Relaxed structures from a DFT study of these cases:
- an antiparallel bilayer of ZrSe2 in AbC AcB stacking; sites lettered from the bottom, anions in capitals
- an antiparallel bilayer of ZrSe2 midway between AbC AcB and AbC BaC stacking; sites lettered from the bottom, anions in capitals
- an antiparallel bilayer of ZrSe2 in AbC CbA stacking; sites lettered from the bottom, anions in capitals
- an antiparallel bilayer of ZrSe2 sliding from AbC AcB to AbC BaC stacking; sites lettered from the bottom, anions in capitals
- an antiparallel bilayer of ZrSe2 with its upper layer shifted 1/6 of the cell's long diagonal from AbC CbA stacking; sites lettered from the bottom, anions in capitals
- an antiparallel bilayer of ZrSe2 with its upper layer shifted 5/12 of the cell's long diagonal from AbC CbA stacking; sites lettered from the bottom, anions in capitals

They can include metastable forms, forms that only their symmetry keeps from distorting, and reference structures, such as a clean host or a free molecule. Many lattices were held, and may come from another functional.

A free-standing sheet (4 Se and 2 Zr atoms), relaxed in r2SCAN+rVV10:
6
Lattice="3.2835 -1.8957 0 3.2835 1.8957 0 0 0 24" pbc="T T F"
Se 0 0 7.021
Zr 2.189 0 8.59
Se 4.378 0 10.157
Se 4.378 0 13.843
Zr 2.189 0 15.41
Se 0 0 16.979

A free-standing sheet (4 Se and 2 Zr atoms), relaxed in r2SCAN+rVV10 with the layers' lateral shift held:
6
Lattice="3.2835 -1.8957 0 3.2835 1.8957 0 0 0 24" pbc="T T F"
Se 0.001 0 7.134
Zr 2.192 0 8.703
Se 4.374 0 10.271
Se 5.477 0 13.729
Zr 3.28 0 15.297
Se 1.094 0 16.866

A free-standing sheet (4 Se and 2 Zr atoms), relaxed in r2SCAN+rVV10 with the layers' lateral shift held:
6
Lattice="3.2835 -1.8957 0 3.2835 1.8957 0 0 0 24" pbc="T T F"
Se 6.566 0 7.258
Zr 2.189 0 8.827
Se 4.379 0 10.395
Se 0.546 0 13.604
Zr 4.927 0 15.173
Se 2.736 0 16.742

A free-standing sheet (4 Se and 2 Zr atoms), relaxed in rev-vdW-DF2:
6
Lattice="3.2635 -1.8842 0 3.2635 1.8842 0 0 0 24" pbc="T T F"
Se 0 0 7.037
Zr 2.176 0 8.629
Se 4.351 0 10.218
Se 4.351 0 13.782
Zr 2.176 0 15.371
Se 0 0 16.963

A free-standing sheet (4 Se and 2 Zr atoms), relaxed in rev-vdW-DF2 with the layers' lateral shift held:
6
Lattice="3.2635 -1.8842 0 3.2635 1.8842 0 0 0 24" pbc="T T F"
Se 0 0 7.144
Zr 2.18 0 8.736
Se 4.347 0 10.326
Se 5.444 0 13.674
Zr 3.259 0 15.264
Se 1.088 0 16.856

A free-standing sheet (4 Se and 2 Zr atoms), relaxed in rev-vdW-DF2 with the layers' lateral shift held:
6
Lattice="3.2635 -1.8842 0 3.2635 1.8842 0 0 0 24" pbc="T T F"
Se 6.526 0 7.26
Zr 2.176 0 8.851
Se 4.352 0 10.443
Se 0.542 0 13.556
Zr 4.898 0 15.149
Se 2.719 0 16.739

A free-standing sheet (4 Se and 2 Zr atoms), relaxed in optB86b-vdW:
6
Lattice="3.2589 -1.8815 0 3.2589 1.8815 0 0 0 24" pbc="T T F"
Se 0 0 7.031
Zr 2.173 0 8.626
Se 4.345 0 10.217
Se 4.345 0 13.783
Zr 2.173 0 15.374
Se 0 0 16.969

A free-standing sheet (4 Se and 2 Zr atoms), relaxed in optB86b-vdW with the layers' lateral shift held:
6
Lattice="3.2589 -1.8815 0 3.2589 1.8815 0 0 0 24" pbc="T T F"
Se 0 0 7.138
Zr 2.177 0 8.732
Se 4.341 0 10.324
Se 5.437 0 13.676
Zr 3.254 0 15.269
Se 1.086 0 16.862

A free-standing sheet (4 Se and 2 Zr atoms), relaxed in optB86b-vdW:
6
Lattice="3.2589 -1.8815 0 3.2589 1.8815 0 0 0 24" pbc="T T F"
Se 0 0 7.275
Zr 2.173 0 8.869
Se 4.345 0 10.464
Se 0 0 13.536
Zr 4.345 0 15.132
Se 2.173 0 16.724

A free-standing sheet (4 Se and 2 Zr atoms), relaxed in optB86b-vdW with the layers' lateral shift held:
6
Lattice="3.2589 -1.8815 0 3.2589 1.8815 0 0 0 24" pbc="T T F"
Se 6.517 0 7.253
Zr 2.172 0 8.847
Se 4.346 0 10.441
Se 0.541 0 13.559
Zr 4.891 0 15.154
Se 2.716 0 16.746

A free-standing sheet (4 Se and 2 Zr atoms), relaxed in optB86b-vdW with the layers' lateral shift held:
6
Lattice="3.2589 -1.8815 0 3.2589 1.8815 0 0 0 24" pbc="T T F"
Se 0 0 7.234
Zr 2.173 0 8.827
Se 4.345 0 10.422
Se 1.086 0 13.578
Zr 5.432 0 15.173
Se 3.259 0 16.766

A free-standing sheet (4 Se and 2 Zr atoms), relaxed in LDA:
6
Lattice="3.2124 -1.8547 0 3.2124 1.8547 0 0 0 24" pbc="T T F"
Se 0 0 7.139
Zr 2.142 0 8.715
Se 4.283 0 10.289
Se 4.283 0 13.711
Zr 2.142 0 15.285
Se 0 0 16.861

A free-standing sheet (4 Se and 2 Zr atoms), relaxed in LDA with the layers' lateral shift held:
6
Lattice="3.2124 -1.8547 0 3.2124 1.8547 0 0 0 24" pbc="T T F"
Se 0 0 7.243
Zr 2.144 0 8.819
Se 4.281 0 10.394
Se 5.357 0 13.606
Zr 3.209 0 15.182
Se 1.071 0 16.757

A free-standing sheet (4 Se and 2 Zr atoms), relaxed in LDA with the layers' lateral shift held:
6
Lattice="3.2124 -1.8547 0 3.2124 1.8547 0 0 0 24" pbc="T T F"
Se 6.424 0 7.361
Zr 2.142 0 8.936
Se 4.283 0 10.515
Se 0.533 0 13.485
Zr 4.821 0 15.065
Se 2.676 0 16.639

A free-standing sheet (4 Se and 2 Zr atoms), relaxed in r2SCAN+rVV10 with the layers' lateral shift held:
6
Lattice="3.2835 -1.8957 0 3.2835 1.8957 0 0 0 24" pbc="T T F"
Se 3.283 1.893 7.195
Zr 2.19 -0.002 8.764
Se 4.378 0.004 10.333
Se 1.094 0.47 13.667
Zr 5.473 0.476 15.236
Se 3.283 0.476 16.805
